Relaxed structures from a DFT study of interstitial O near the interface of amorphous SiO2 on amorphous InGaZnO4

They can include metastable forms and reference structures, such as a clean host or a free molecule. Learned potentials proposed many of the starting structures, and made any amorphous part.

A periodic cell (Ga20In20O151Si35Zn20, charge +1, net moment 1 μB), relaxed in HSE06:
246
Lattice="11 0 0 0 11 0 0 0 26.3236" pbc="T T T"
O 7.614 10.139 0.064
Si 9.27 10.105 0.081
O 4.665 10.292 0.052
O 6.625 1.895 0.415
O 9.847 0.579 0.522
Zn 0.376 5.761 0.494
O 1.603 7.381 0.521
Zn 8.669 2.164 0.587
O 1.883 2.287 0.581
O 4.517 3.679 0.623
Ga 6.186 0.147 0.731
O 1.965 10.258 0.695
O 9.487 6.077 0.863
In 5.433 5.82 1.014
O 6.568 7.628 1.066
O 9.892 9.073 1.151
In 0.754 0.72 1.509
Zn 2.744 3.587 1.776
In 8.548 7.608 1.777
Ga 1.145 8.582 1.944
O 0.97 4.649 2.087
O 8.963 3.221 2.17
O 6.163 10.686 2.486
O 4.284 5.499 2.676
O 7.224 5.694 2.656
Ga 10.612 3.589 2.843
O 2.849 8.507 2.846
Zn 4.685 9.377 2.763
O 0.718 10.175 3.046
O 0.373 1.939 3.136
O 0.117 7.41 3.052
O 5.897 2.679 3.225
O 3.648 10.99 3.381
Zn 7.779 2.589 3.534
O 3.178 3.102 3.633
O 8.234 8.549 3.598
Ga 4.819 4.074 3.723
O 6.888 5.214 3.813
Zn 0.913 5.795 3.82
Zn 3.72 7.01 3.81
Zn 7.61 10.322 3.807
In 5.217 0.99 4.147
Ga 2.28 10.047 4.083
O 8.589 0.928 4.235
O 5.208 8.198 4.368
O 10.41 4.468 4.502
In 10.664 0.682 4.678
In 10.036 8.122 4.682
O 2.433 6.141 4.963
Zn 6.916 7.603 4.983
Ga 2.647 2.233 5.166
O 1.743 0.634 5.337
O 6.389 10.769 5.36
O 4.829 4.631 5.489
In 8.507 4.88 5.51
O 7.363 3.168 5.579
O 8.556 6.878 5.582
O 2.546 9.094 5.638
O 10.407 9.869 5.634
O 4.318 1.835 5.889
O 0.192 7.062 6.129
Zn 5.113 9.302 6.057
O 10.152 1.899 6.329
O 1.957 3.555 6.349
Ga 3.213 5.01 6.338
In 7.996 1.241 6.387
Zn 10.977 3.666 6.414
Ga 1.924 7.564 6.471
Ga 5.723 3.569 6.762
O 6.348 7.996 7.042
In 2.073 10.503 7.24
O 9.584 4.841 7.331
O 3.044 6.448 7.435
Zn 10.111 9.825 7.549
O 6.193 1.87 7.59
Ga 10.184 6.638 7.622
O 4.28 10.162 7.567
O 8.251 10.602 7.636
Ga 4.572 0.984 7.699
O 6.721 4.94 7.655
O 4.083 3.919 7.921
Ga 7.601 8.925 7.995
O 2.799 1.281 8.16
O 9.28 8.124 8.194
O 1.617 8.634 8.164
Zn 10.404 1.648 8.378
Ga 2.447 3.04 8.436
O 0.375 10.987 8.403
O 8.547 2.269 8.47
Zn 5.825 6.658 8.462
Ga 8.004 4.046 8.684
O 0.604 3.252 8.759
O 0.48 6.143 8.86
Ga 6.892 1.49 9.402
In 2.377 7.019 9.404
O 4.426 7.667 9.511
O 5.105 0.722 9.65
Ga 10.842 4.656 9.715
O 6.916 9.115 9.695
In 4.819 9.637 9.799
O 6.664 3.316 9.937
Zn 4.865 4.089 9.865
O 9.011 4.946 9.948
Zn 0.963 9.669 9.983
O 3.153 3.034 10.243
O 6.349 6.144 10.447
O 3.55 5.578 10.575
O 2.903 10.157 10.743
O 10.353 10.403 10.83
O 7.707 0.744 10.865
In 3.16 1.151 11.019
In 8.408 9.725 10.993
O 1.438 8.028 11.099
Ga 7.986 5.864 11.257
Ga 4.83 6.744 11.345
O 9.798 2.549 11.444
O 0.583 4.979 11.367
Zn 2.42 4.305 11.533
O 9.019 7.31 11.695
Ga 10.615 0.935 11.861
In 7.77 2.656 11.858
O 1.31 1.63 11.997
O 4.79 8.514 12.061
O 5.741 2.518 12.353
In 0.181 6.927 12.361
O 7.628 4.645 12.588
Zn 10.598 3.86 12.652
In 2.726 8.935 12.753
O 7.617 9.499 12.888
O 3.635 1.153 13.073
O 4.606 5.732 13.087
O 9.951 0.058 13.402
O 2.229 6.874 13.391
Si 5.146 1.556 13.545
O 2.504 4.185 13.463
Zn 8.552 7.901 13.582
Ga 5.782 9.208 13.554
O 5.95 0.147 13.662
O 10.252 5.527 13.654
O 10.45 8.404 13.699
Zn 7.928 0.207 13.848
O 1.396 10.166 13.754
In 5.992 4.24 13.912
Si 3.155 5.638 13.908
In 1.942 2.082 14.008
O 8.256 2.109 14.024
Si 10.864 9.9 14.145
O 10.887 2.696 14.166
O 6.663 7.763 14.416
O 4.1 9.224 14.519
O 5.156 2.555 14.784
Si 9.495 2.564 14.994
Si 9.777 5.472 15.197
O 8.673 6.665 15.418
O 9.113 4.043 15.54
O 6.389 5.31 15.545
O 3.445 5.647 15.494
Si 7.022 6.742 15.638
O 10.364 10.043 15.697
O 2.139 2.013 15.971
O 0.056 5.705 16.13
Si 4.066 9.695 16.088
O 9.735 1.557 16.227
O 5.386 10.607 16.276
O 2.75 10.511 16.511
O 7.896 10.796 16.459
Si 9.507 0.017 16.655
Si 3.596 5.12 17.024
Si 2.474 0.996 17.14
O 4.387 3.736 17.084
O 6.67 7.408 17.06
O 4.242 8.462 17.099
Si 6.507 0.194 17.253
O 6.306 1.787 17.426
O 2.093 4.969 17.629
Si 0.576 5.521 17.632
Si 5.273 7.497 17.878
O 3.783 1.405 18.019
Si 4.948 2.521 17.957
O 4.464 6.113 17.967
O 1.254 0.937 18.194
O 9.921 10.755 18.18
O 0.545 7.001 18.288
O 10.574 4.553 18.467
O 6.453 10.518 18.721
Si 10.913 0.72 19.03
O 10.053 2.071 19.251
O 5.734 8.066 19.331
O 5.314 3.076 19.441
O 2.576 8.094 19.615
Si 10.286 3.583 19.725
Si 1.122 7.39 19.727
Si 5.853 9.592 19.893
O 4.33 9.936 20.341
O 0.284 0.062 20.447
O 3.057 4.032 20.39
O 0.137 8.426 20.478
O 9.022 4.099 20.629
O 1.283 6.048 20.601
O 0.578 3.536 20.681
Si 4.627 3.838 20.665
O 5.221 5.333 20.886
Si 3.307 8.811 20.873
Si 1.714 4.578 21.072
O 6.719 9.776 21.236
Si 0.594 9.746 21.306
O 2.156 9.582 21.708
O 4.001 7.635 21.765
O 4.814 2.988 22.03
Si 4.963 6.379 22.085
Si 8.708 3.981 22.208
O 6.418 6.955 22.448
O 7.38 3.128 22.51
O 1.875 4.655 22.671
O 10.789 9.845 22.681
Si 6.718 10.389 22.746
O 6.031 0.847 22.819
O 10.003 3.364 22.942
O 8.847 8.078 22.877
Si 5.991 2.438 22.98
O 8.517 5.437 22.956
O 8.29 10.641 23.085
Si 7.817 6.892 23.207
O 4.315 5.517 23.331
Si 9.403 9.524 23.385
O 6.036 9.405 23.809
Si 2.875 4.968 23.874
O 5.647 2.828 24.523
Si 10.453 3.365 24.492
O 0.617 2.249 24.653
O 2.883 3.578 24.748
O 2.305 6.22 24.743
O 7.544 6.901 24.815
O 2.855 0.789 25.03
O 2.855 8.963 25.026
O 9.727 9.559 24.964
O 10.804 4.832 25.111
Si 2.113 2.24 25.285
O 9.043 3.093 25.296
In 6.099 8.44 25.549
In 8.613 5.206 25.583
Si 2.769 7.46 25.675
Si 3.084 10.373 25.836
Si 5.802 3.19 26.09
O 4.321 7.17 26.112
O 6.739 4.534 26.256

A periodic cell (Ga20In20O151Si35Zn20, charge +1, net moment 1 μB), relaxed in HSE06:
246
Lattice="11 0 0 0 11 0 0 0 26.3236" pbc="T T T"
O 7.617 10.14 0.066
Si 9.273 10.105 0.083
O 4.669 10.292 0.054
O 6.629 1.895 0.418
O 9.851 0.58 0.524
Zn 0.381 5.761 0.498
O 1.608 7.381 0.525
Zn 8.673 2.164 0.59
O 1.886 2.287 0.584
O 4.521 3.679 0.626
Ga 6.19 0.148 0.734
O 1.97 10.257 0.698
O 9.491 6.077 0.865
In 5.438 5.821 1.018
O 6.572 7.629 1.07
O 9.894 9.074 1.155
In 0.757 0.719 1.512
Zn 2.748 3.586 1.779
In 8.552 7.609 1.78
Ga 1.151 8.582 1.948
O 0.974 4.649 2.09
O 8.966 3.221 2.173
O 6.167 10.686 2.489
O 4.289 5.499 2.68
O 7.229 5.692 2.66
Ga 10.616 3.588 2.847
O 2.854 8.507 2.849
Zn 4.69 9.377 2.767
O 0.723 10.174 3.049
O 0.377 1.939 3.139
O 0.121 7.409 3.055
O 5.901 2.679 3.228
O 3.653 10.99 3.384
Zn 7.783 2.589 3.537
O 3.182 3.103 3.637
O 8.238 8.549 3.601
Ga 4.823 4.074 3.726
O 6.893 5.212 3.817
Zn 0.917 5.795 3.823
Zn 3.724 7.01 3.814
Zn 7.615 10.322 3.81
Ga 2.284 10.047 4.086
O 8.593 0.928 4.238
In 5.221 0.99 4.151
O 5.212 8.198 4.371
O 10.414 4.468 4.505
In 10.668 0.682 4.682
In 10.04 8.122 4.685
O 2.437 6.141 4.966
Zn 6.92 7.603 4.987
Ga 2.652 2.233 5.169
O 1.747 0.634 5.34
O 6.394 10.769 5.364
O 4.832 4.631 5.492
In 8.51 4.88 5.514
O 7.367 3.167 5.582
O 8.56 6.877 5.585
O 2.55 9.094 5.641
O 10.411 9.869 5.637
O 4.322 1.835 5.893
O 0.196 7.061 6.132
Zn 5.117 9.302 6.06
O 10.155 1.898 6.332
Ga 3.217 5.01 6.341
In 8 1.24 6.391
O 1.961 3.555 6.352
Zn 10.98 3.666 6.417
Ga 1.928 7.564 6.475
Ga 5.726 3.568 6.765
O 6.352 7.996 7.045
In 2.077 10.503 7.244
O 9.588 4.841 7.334
O 3.048 6.448 7.438
O 6.197 1.869 7.594
Ga 10.188 6.637 7.625
Zn 10.114 9.825 7.552
O 4.284 10.162 7.57
O 8.255 10.602 7.64
Ga 4.576 0.984 7.703
O 6.725 4.939 7.658
O 4.087 3.918 7.924
Ga 7.606 8.925 7.999
O 2.803 1.28 8.164
O 9.284 8.123 8.197
O 1.621 8.634 8.167
Zn 10.408 1.648 8.381
Ga 2.45 3.04 8.439
O 0.379 10.986 8.407
O 8.551 2.269 8.473
Zn 5.829 6.657 8.465
Ga 8.008 4.046 8.687
O 0.608 3.252 8.763
O 0.484 6.143 8.863
Ga 6.897 1.49 9.405
In 2.381 7.019 9.407
O 4.429 7.666 9.514
O 5.109 0.722 9.654
Ga 10.846 4.655 9.718
O 6.92 9.114 9.699
In 4.823 9.636 9.802
O 6.668 3.316 9.941
Zn 4.869 4.088 9.868
O 9.015 4.945 9.951
Zn 0.966 9.668 9.986
O 3.156 3.034 10.247
O 6.353 6.144 10.451
O 3.554 5.578 10.578
O 2.907 10.156 10.747
O 10.357 10.402 10.834
O 7.711 0.743 10.868
In 3.164 1.15 11.022
In 8.412 9.724 10.997
O 1.442 8.027 11.102
Ga 7.99 5.864 11.26
Ga 4.833 6.744 11.348
O 9.802 2.548 11.447
O 0.586 4.979 11.37
Zn 2.424 4.305 11.536
O 9.023 7.309 11.698
Ga 10.619 0.934 11.864
In 7.774 2.655 11.861
O 1.313 1.629 12
O 4.794 8.514 12.064
O 5.745 2.519 12.357
In 0.185 6.927 12.365
O 7.632 4.644 12.591
Zn 10.602 3.859 12.655
In 2.729 8.935 12.755
O 7.621 9.498 12.892
O 3.639 1.153 13.076
O 4.61 5.732 13.09
O 9.955 0.058 13.406
O 2.233 6.874 13.395
Si 5.15 1.556 13.549
O 2.508 4.184 13.466
Zn 8.556 7.901 13.586
Ga 5.786 9.208 13.557
O 5.954 0.147 13.666
O 10.255 5.527 13.657
O 10.454 8.404 13.703
O 1.4 10.166 13.758
Zn 7.932 0.207 13.851
In 5.996 4.24 13.915
Si 3.159 5.637 13.911
In 1.946 2.082 14.011
O 8.26 2.108 14.028
Si 10.868 9.9 14.149
O 10.891 2.696 14.17
O 6.667 7.762 14.419
O 4.104 9.224 14.522
O 5.16 2.555 14.787
Si 9.499 2.564 14.997
Si 9.78 5.471 15.2
O 8.677 6.664 15.42
O 9.117 4.043 15.543
O 6.393 5.309 15.548
O 3.449 5.647 15.498
Si 7.026 6.742 15.641
O 10.367 10.043 15.701
O 2.143 2.013 15.975
O 0.06 5.705 16.133
Si 4.07 9.695 16.091
O 9.739 1.557 16.23
O 5.389 10.606 16.279
O 2.754 10.51 16.514
O 7.899 10.796 16.462
Si 9.511 0.017 16.658
Si 3.599 5.119 17.027
Si 2.478 0.996 17.143
O 4.39 3.736 17.088
O 6.673 7.408 17.063
O 4.245 8.462 17.102
Si 6.511 0.193 17.256
O 6.309 1.787 17.43
O 2.096 4.969 17.633
Si 0.58 5.52 17.636
Si 5.276 7.497 17.881
O 3.786 1.404 18.022
Si 4.951 2.521 17.961
O 4.468 6.112 17.97
O 1.258 0.937 18.198
O 9.925 10.755 18.184
O 0.548 7.001 18.291
O 10.578 4.553 18.47
O 6.457 10.517 18.724
Si 10.917 0.72 19.034
O 10.056 2.071 19.255
O 5.738 8.065 19.334
O 5.317 3.075 19.445
O 2.579 8.093 19.618
Si 10.289 3.583 19.729
Si 1.125 7.39 19.73
Si 5.856 9.592 19.896
O 4.333 9.935 20.344
O 3.06 4.033 20.394
O 0.287 0.062 20.451
O 0.141 8.426 20.481
O 9.025 4.1 20.632
O 1.285 6.048 20.604
O 0.581 3.536 20.685
Si 4.63 3.838 20.669
O 5.225 5.332 20.89
Si 3.311 8.81 20.877
Si 1.717 4.578 21.076
O 6.722 9.776 21.239
Si 0.598 9.746 21.31
O 2.16 9.582 21.711
O 4.005 7.635 21.768
O 4.818 2.988 22.034
Si 4.966 6.379 22.088
Si 8.711 3.981 22.211
O 7.384 3.127 22.514
O 6.422 6.955 22.452
O 1.878 4.655 22.674
O 10.793 9.844 22.684
Si 6.722 10.389 22.75
O 6.034 0.847 22.822
O 10.007 3.365 22.945
O 8.851 8.077 22.88
Si 5.995 2.438 22.984
O 8.519 5.437 22.96
O 8.294 10.64 23.088
Si 7.82 6.892 23.211
O 4.319 5.516 23.335
Si 9.407 9.524 23.388
O 6.04 9.404 23.813
Si 2.879 4.968 23.877
O 5.651 2.827 24.527
Si 10.457 3.366 24.495
O 0.62 2.249 24.656
O 2.309 6.22 24.747
O 2.887 3.577 24.751
O 7.548 6.902 24.819
O 2.858 0.789 25.032
O 2.858 8.963 25.029
O 9.73 9.558 24.967
O 10.808 4.833 25.115
Si 2.117 2.24 25.288
O 9.046 3.093 25.298
In 8.616 5.206 25.586
In 6.103 8.441 25.553
Si 2.774 7.46 25.679
Si 3.088 10.373 25.839
Si 5.806 3.191 26.094
O 4.325 7.17 26.115
O 6.743 4.534 26.259

A periodic cell (Ga20In20O151Si35Zn20), relaxed in HSE06:
246
Lattice="11 0 0 0 11 0 0 0 26.3236" pbc="T T T"
Si 9.307 9.996 0.142
O 4.66 10.254 0.125
O 7.647 10.024 0.162
O 6.676 1.815 0.396
Zn 0.409 5.734 0.491
O 1.59 7.362 0.55
O 9.872 0.473 0.586
Zn 8.709 2.064 0.591
O 1.91 2.323 0.622
O 4.568 3.594 0.636
O 1.932 10.259 0.706
Ga 6.203 0.087 0.765
O 9.524 5.958 0.96
O 6.698 7.44 1.137
In 5.501 5.707 1.151
O 9.967 8.924 1.16
In 0.798 0.752 1.556
Zn 2.759 3.691 1.823
Ga 0.963 8.582 1.926
In 8.624 7.433 1.994
O 8.984 3.164 2.139
O 0.953 4.672 2.109
O 6.105 10.629 2.508
O 4.017 5.414 2.579
Zn 4.574 9.369 2.748
Ga 10.595 3.61 2.835
O 2.691 8.499 2.852
O 6.648 4.967 2.956
O 10.968 7.405 3.099
O 0.614 10.193 3.072
O 0.381 1.975 3.164
O 5.81 2.584 3.218
O 3.541 10.979 3.337
Zn 7.683 2.721 3.467
O 7.473 5.92 3.645
O 3.17 3.108 3.656
Ga 4.851 4.097 3.672
Zn 3.63 6.982 3.722
O 8.248 8.622 3.658
Zn 0.862 5.828 3.835
Zn 7.551 10.372 3.836
In 5.111 0.951 4.147
Ga 2.195 10.022 4.073
O 8.527 0.996 4.248
O 5.119 8.171 4.305
O 10.396 4.501 4.495
In 10.611 0.728 4.675
In 10.013 8.218 4.776
Zn 6.887 7.551 4.858
O 2.386 6.173 4.969
Ga 2.591 2.258 5.153
O 1.695 0.658 5.339
O 4.825 4.694 5.438
In 8.491 5.03 5.399
O 6.303 10.762 5.36
O 7.344 3.306 5.526
O 2.522 9.12 5.648
O 10.439 9.949 5.715
O 8.577 7.03 5.809
O 4.252 1.837 5.883
Zn 5.048 9.275 6.007
O 0.182 7.107 6.153
In 7.969 1.335 6.349
O 10.128 1.953 6.325
Ga 3.196 5.037 6.301
O 1.921 3.589 6.351
Zn 10.927 3.732 6.391
Ga 1.91 7.591 6.486
Ga 5.727 3.65 6.717
O 6.272 8.012 7.009
In 2.02 10.552 7.222
O 9.51 4.881 7.306
O 3.017 6.457 7.437
O 6.175 1.937 7.528
O 4.25 10.193 7.537
Ga 4.55 1.024 7.64
Ga 10.06 6.713 7.576
Zn 10.043 9.924 7.614
O 8.174 10.665 7.601
O 6.663 4.998 7.681
O 4.064 3.948 7.881
Ga 7.543 8.961 7.913
O 2.779 1.306 8.171
O 1.626 8.688 8.188
O 9.233 8.217 8.265
O 0.352 0.053 8.432
Zn 10.395 1.72 8.36
O 8.524 2.31 8.439
Ga 2.425 3.074 8.396
Zn 5.782 6.698 8.444
Ga 7.998 4.098 8.627
O 0.588 3.314 8.748
O 0.395 6.233 8.84
Ga 6.883 1.518 9.345
In 2.337 7.032 9.396
O 4.39 7.685 9.515
O 5.1 0.763 9.592
O 6.857 9.138 9.628
Ga 10.819 4.726 9.681
In 4.771 9.672 9.683
Zn 4.854 4.115 9.811
O 6.652 3.338 9.912
O 8.986 4.942 9.946
Zn 0.961 9.677 9.968
O 3.142 3.06 10.217
O 6.33 6.171 10.451
O 3.525 5.596 10.561
O 2.906 10.172 10.721
O 7.701 0.758 10.812
O 10.334 10.375 10.826
In 8.373 9.724 10.897
In 3.159 1.169 10.97
O 1.434 8.038 11.114
Ga 7.965 5.87 11.244
O 0.567 4.993 11.346
Ga 4.805 6.763 11.327
O 9.797 2.534 11.44
Zn 2.407 4.314 11.512
O 9.02 7.295 11.688
Ga 10.608 0.916 11.835
In 7.764 2.679 11.795
O 1.305 1.609 11.976
O 4.762 8.499 12.089
O 5.756 2.506 12.344
In 0.171 6.923 12.358
Zn 10.602 3.849 12.634
O 7.624 4.646 12.577
In 2.725 8.931 12.743
O 7.591 9.504 12.805
O 3.64 1.153 13.038
O 4.591 5.718 13.078
O 9.958 0.052 13.396
O 2.485 4.175 13.446
O 2.219 6.865 13.402
Si 5.145 1.552 13.531
Zn 8.544 7.93 13.54
Ga 5.778 9.209 13.542
O 5.948 0.142 13.681
Zn 7.931 0.22 13.722
O 10.266 5.51 13.661
O 10.439 8.399 13.701
O 1.399 10.154 13.761
In 5.989 4.237 13.89
Si 3.144 5.623 13.9
In 1.941 2.062 13.984
O 8.256 2.102 13.997
Si 10.863 9.893 14.142
O 10.889 2.682 14.16
O 6.711 7.799 14.425
O 4.112 9.221 14.536
O 5.142 2.558 14.767
Si 9.491 2.542 14.976
Si 9.782 5.449 15.199
O 8.69 6.644 15.437
O 9.11 4.02 15.532
O 6.381 5.33 15.512
O 3.44 5.62 15.489
Si 7.043 6.747 15.632
O 10.365 10.032 15.694
O 2.153 1.986 15.951
O 0.06 5.661 16.146
Si 4.081 9.677 16.104
O 9.719 1.536 16.217
O 5.401 10.579 16.326
O 2.763 10.492 16.526
O 7.908 10.751 16.541
Si 9.514 10.998 16.665
Si 3.612 5.099 17.017
Si 2.493 0.986 17.131
O 4.415 3.722 17.078
O 6.677 7.398 17.06
O 4.239 8.435 17.109
Si 6.521 0.166 17.304
O 6.325 1.765 17.447
O 2.114 4.94 17.636
Si 0.592 5.479 17.643
Si 5.282 7.478 17.88
O 3.798 1.399 18.013
Si 4.967 2.509 17.959
O 4.479 6.09 17.965
O 1.286 0.94 18.201
O 9.973 10.728 18.179
O 0.551 6.957 18.306
O 10.609 4.503 18.489
O 6.45 10.517 18.789
Si 10.956 0.684 19.041
O 10.091 2.026 19.283
O 5.742 8.044 19.335
O 5.322 3.066 19.444
O 2.578 8.051 19.636
Si 1.122 7.351 19.747
Si 10.325 3.538 19.752
Si 5.851 9.558 19.935
O 3.088 4.033 20.442
O 4.321 9.896 20.367
O 0.336 0.015 20.45
O 0.136 8.389 20.494
O 9.05 4.039 20.641
O 1.279 6.015 20.629
O 0.615 3.502 20.714
Si 4.66 3.812 20.69
O 5.278 5.296 20.918
Si 3.312 8.759 20.898
Si 1.736 4.559 21.119
Si 0.604 9.702 21.33
O 6.692 9.693 21.3
O 2.16 9.513 21.745
O 4.026 7.586 21.774
O 4.856 2.931 22.032
Si 5 6.343 22.114
Si 8.731 3.919 22.22
O 7.42 3.036 22.515
O 6.443 6.935 22.492
O 1.896 4.662 22.715
O 10.791 9.82 22.697
O 6.03 0.772 22.849
Si 6.721 10.312 22.814
O 8.523 5.383 22.924
O 8.882 8.023 22.897
Si 6.02 2.368 22.993
O 10.033 3.321 22.959
O 8.299 10.582 23.111
Si 7.855 6.832 23.23
O 4.35 5.479 23.351
Si 9.417 9.473 23.418
Si 2.914 4.949 23.917
O 6.087 9.345 23.922
O 5.678 2.768 24.526
Si 10.485 3.337 24.511
O 0.664 2.237 24.678
O 2.929 3.55 24.765
O 2.377 6.19 24.815
O 7.609 6.828 24.838
O 9.736 9.499 24.996
O 2.889 0.774 25.081
O 10.813 4.819 25.112
O 2.881 8.929 25.087
Si 2.155 2.23 25.333
O 9.092 3.035 25.322
In 8.635 5.142 25.671
In 6.186 8.322 25.653
Si 2.816 7.435 25.764
Si 3.093 10.349 25.888
Si 5.842 3.123 26.097
O 6.766 4.468 26.248
O 4.363 7.152 26.234

A periodic cell (Ga20In20O151Si35Zn20), relaxed in HSE06:
246
Lattice="11 0 0 0 11 0 0 0 26.3236" pbc="T T T"
Si 9.307 9.996 0.142
O 4.66 10.255 0.125
O 7.647 10.025 0.162
O 6.676 1.815 0.396
Zn 0.409 5.734 0.492
O 9.872 0.474 0.586
Zn 8.709 2.064 0.59
O 1.911 2.323 0.622
O 4.569 3.594 0.635
O 1.591 7.362 0.55
O 1.932 10.259 0.705
Ga 6.204 0.088 0.764
O 9.525 5.958 0.961
O 6.699 7.441 1.136
In 5.502 5.708 1.151
O 9.968 8.925 1.16
In 0.799 0.752 1.556
Zn 2.76 3.692 1.823
Ga 0.964 8.582 1.926
In 8.625 7.434 1.995
O 8.985 3.163 2.139
O 0.953 4.672 2.11
O 6.106 10.63 2.508
O 4.018 5.415 2.579
Zn 4.575 9.37 2.748
Ga 10.595 3.61 2.835
O 2.692 8.5 2.852
O 6.649 4.967 2.956
O 10.969 7.406 3.099
O 0.615 10.194 3.071
O 0.382 1.976 3.164
O 5.811 2.584 3.217
O 3.542 10.979 3.336
Zn 7.684 2.721 3.467
O 7.474 5.92 3.647
O 3.172 3.108 3.656
Ga 4.853 4.098 3.671
Zn 3.631 6.983 3.722
O 8.249 8.623 3.659
Zn 0.863 5.828 3.835
Zn 7.551 10.372 3.836
In 5.111 0.951 4.146
Ga 2.196 10.022 4.073
O 8.528 0.995 4.248
O 5.12 8.171 4.305
O 10.396 4.501 4.495
In 10.613 0.728 4.676
In 10.015 8.218 4.776
Zn 6.887 7.552 4.86
O 2.387 6.173 4.968
Ga 2.592 2.26 5.153
O 1.697 0.658 5.338
O 4.826 4.695 5.437
In 8.491 5.03 5.399
O 6.303 10.763 5.36
O 7.344 3.305 5.526
O 2.525 9.12 5.647
O 10.444 9.948 5.715
O 8.579 7.03 5.809
O 4.254 1.839 5.883
Zn 5.047 9.275 6.006
O 0.183 7.106 6.152
In 7.97 1.335 6.35
O 10.129 1.953 6.325
O 1.922 3.59 6.35
Ga 3.197 5.037 6.301
Zn 10.928 3.732 6.391
Ga 1.911 7.591 6.485
Ga 5.727 3.649 6.717
O 6.273 8.012 7.008
In 2.021 10.552 7.222
O 9.51 4.881 7.306
O 3.019 6.458 7.437
O 6.176 1.936 7.529
O 4.251 10.194 7.537
Ga 4.551 1.025 7.64
Ga 10.061 6.713 7.576
Zn 10.045 9.923 7.614
O 8.177 10.663 7.598
O 6.663 4.997 7.68
O 4.064 3.949 7.88
Ga 7.545 8.961 7.912
O 2.779 1.306 8.17
O 1.626 8.688 8.187
O 9.234 8.217 8.265
O 0.353 0.053 8.432
Zn 10.395 1.72 8.359
O 8.525 2.31 8.439
Ga 2.426 3.074 8.397
Zn 5.783 6.698 8.443
Ga 7.999 4.098 8.626
O 0.588 3.315 8.748
O 0.396 6.233 8.839
Ga 6.882 1.52 9.345
In 2.338 7.032 9.396
O 4.391 7.686 9.515
O 5.099 0.764 9.593
O 6.857 9.14 9.627
Ga 10.821 4.726 9.681
In 4.771 9.673 9.684
Zn 4.855 4.116 9.81
O 6.653 3.339 9.912
O 8.987 4.942 9.946
Zn 0.962 9.678 9.968
O 3.143 3.061 10.216
O 6.332 6.172 10.45
O 3.527 5.597 10.561
O 2.906 10.172 10.721
O 7.701 0.759 10.811
O 10.335 10.376 10.826
In 8.373 9.725 10.896
In 3.161 1.169 10.97
O 1.435 8.039 11.114
Ga 7.966 5.87 11.243
O 0.568 4.994 11.346
Ga 4.806 6.764 11.327
O 9.798 2.535 11.44
Zn 2.409 4.315 11.512
O 9.021 7.295 11.688
Ga 10.61 0.917 11.835
In 7.766 2.68 11.795
O 1.307 1.609 11.976
O 4.764 8.5 12.089
O 5.757 2.507 12.344
In 0.172 6.924 12.358
Zn 10.604 3.849 12.634
O 7.625 4.647 12.577
In 2.726 8.932 12.743
O 7.592 9.505 12.804
O 3.641 1.153 13.038
O 4.593 5.719 13.078
O 9.96 0.053 13.395
O 2.487 4.176 13.446
O 2.22 6.866 13.402
Si 5.147 1.553 13.531
Zn 8.545 7.931 13.539
Ga 5.779 9.21 13.542
O 5.949 0.143 13.681
Zn 7.933 0.221 13.721
O 10.267 5.51 13.66
O 10.44 8.399 13.7
O 1.4 10.154 13.761
In 5.99 4.238 13.889
Si 3.146 5.624 13.9
In 1.943 2.063 13.983
O 8.258 2.103 13.997
Si 10.864 9.894 14.142
O 10.891 2.683 14.16
O 6.713 7.8 14.424
O 4.113 9.222 14.536
O 5.144 2.559 14.767
Si 9.492 2.543 14.976
Si 9.783 5.45 15.199
O 8.691 6.645 15.437
O 9.111 4.021 15.531
O 6.382 5.331 15.512
O 3.441 5.621 15.489
Si 7.045 6.748 15.631
O 10.366 10.033 15.694
O 2.155 1.988 15.951
O 0.061 5.662 16.145
Si 4.082 9.679 16.103
O 9.72 1.537 16.217
O 5.403 10.58 16.325
O 2.765 10.494 16.525
O 7.91 10.751 16.542
Si 9.515 10.999 16.665
Si 3.613 5.1 17.017
Si 2.494 0.987 17.131
O 4.416 3.723 17.078
O 6.678 7.4 17.06
O 4.24 8.437 17.109
Si 6.522 0.167 17.304
O 6.327 1.767 17.447
O 2.115 4.941 17.636
Si 0.593 5.48 17.642
Si 5.283 7.48 17.88
O 3.799 1.4 18.012
Si 4.968 2.51 17.959
O 4.48 6.091 17.964
O 1.288 0.941 18.201
O 9.975 10.728 18.179
O 0.552 6.958 18.306
O 10.611 4.503 18.488
O 6.45 10.519 18.789
Si 10.958 0.685 19.04
O 10.093 2.027 19.282
O 5.743 8.045 19.335
O 5.323 3.067 19.443
O 2.579 8.052 19.636
Si 1.122 7.352 19.746
Si 10.327 3.539 19.752
Si 5.852 9.559 19.935
O 0.338 0.016 20.45
O 3.089 4.035 20.441
O 4.322 9.897 20.367
O 0.137 8.39 20.494
O 9.051 4.04 20.64
O 1.279 6.016 20.628
O 0.617 3.503 20.713
Si 4.661 3.813 20.69
O 5.279 5.297 20.918
Si 3.313 8.76 20.898
Si 1.737 4.56 21.119
Si 0.605 9.703 21.33
O 6.693 9.694 21.3
O 2.161 9.514 21.746
O 4.027 7.587 21.774
O 4.857 2.932 22.031
Si 5.002 6.344 22.114
Si 8.732 3.92 22.22
O 7.421 3.037 22.515
O 6.444 6.936 22.493
O 1.897 4.663 22.715
O 10.792 9.821 22.697
O 6.031 0.773 22.85
Si 6.721 10.313 22.814
O 8.524 5.384 22.922
O 8.883 8.024 22.896
Si 6.021 2.369 22.993
O 10.034 3.322 22.959
O 8.299 10.583 23.111
Si 7.856 6.833 23.229
O 4.351 5.48 23.351
Si 9.418 9.473 23.418
Si 2.915 4.949 23.917
O 6.087 9.345 23.922
O 5.679 2.769 24.526
Si 10.485 3.338 24.511
O 0.664 2.239 24.678
O 2.93 3.55 24.764
O 2.378 6.19 24.815
O 7.611 6.828 24.837
O 9.737 9.499 24.996
O 2.889 0.775 25.081
O 10.813 4.82 25.113
O 2.881 8.929 25.087
Si 2.155 2.231 25.333
O 9.093 3.036 25.322
In 8.636 5.143 25.672
In 6.188 8.322 25.653
Si 2.817 7.435 25.764
Si 3.093 10.35 25.888
Si 5.842 3.123 26.097
O 6.767 4.469 26.248
O 4.364 7.153 26.234
